Relaxed crystal structures

Ga3Al2P3S3 (Pmm2), relaxed in r2SCAN:
{"group": "Pmm2", "cell": {"a": 3.784, "b": 11.362, "c": 5.423}, "sites": [["Ga", "1a", 0, 0, 0], ["Ga", "2h", 0.5, 0.1679, 0.4922], ["Al", "2g", 0, 0.344, 0.9826], ["P", "1c", 0.5, 0, 0.7446], ["P", "2g", 0, 0.1737, 0.2393], ["S", "1b", 0, 0.5, 0.2178], ["S", "2h", 0.5, 0.3363, 0.7349]]}

AgAlS2 (P3m1), relaxed in r2SCAN:
{"group": "P3m1", "cell": {"a": 3.517, "c": 6.852}, "sites": [["Al", "1a", 0, 0, 0], ["Ag", "1b", "1/3", "2/3", 0.5348], ["S", "1b", "1/3", "2/3", 0.1809], ["S", "1c", "2/3", "1/3", 0.7961]]}

AuAlS2 (R-3m), relaxed in r2SCAN:
{"group": "R-3m", "cell": {"a": 3.541, "c": 21.424}, "sites": [["Au", "3a", 0, 0, 0], ["Al", "3b", 0, 0, 0.5], ["S", "6c", 0, 0, 0.1074]]}

AgAlS2 (R-3m), relaxed in r2SCAN:
{"group": "R-3m", "cell": {"a": 3.53, "c": 21.857}, "sites": [["Ag", "3a", 0, 0, 0], ["Al", "3b", 0, 0, 0.5], ["S", "6c", 0, 0, 0.108]]}

AgAlS2 (P-4m2), relaxed in r2SCAN:
{"group": "P-4m2", "cell": {"a": 3.73, "c": 6.093}, "sites": [["Al", "1a", 0, 0, 0], ["Ag", "1c", 0.5, 0.5, 0.5], ["S", "2g", 0, 0.5, 0.2133]]}

AgAlSeS (P3m1), relaxed in r2SCAN:
{"group": "P3m1", "cell": {"a": 3.621, "c": 6.993}, "sites": [["Al", "1a", 0, 0, 0], ["Ag", "1b", "1/3", "2/3", 0.5195], ["S", "1b", "1/3", "2/3", 0.172], ["Se", "1c", "2/3", "1/3", 0.7831]]}

LiAlSnS4 (I-4), relaxed in r2SCAN:
{"group": "I-4", "cell": {"a": 5.692, "c": 10.105}, "sites": [["Li", "2a", 0, 0, 0], ["Sn", "2b", 0, 0, 0.5], ["Al", "2c", 0, 0.5, 0.25], ["S", "8g", 0.2449, 0.2631, 0.1357]]}
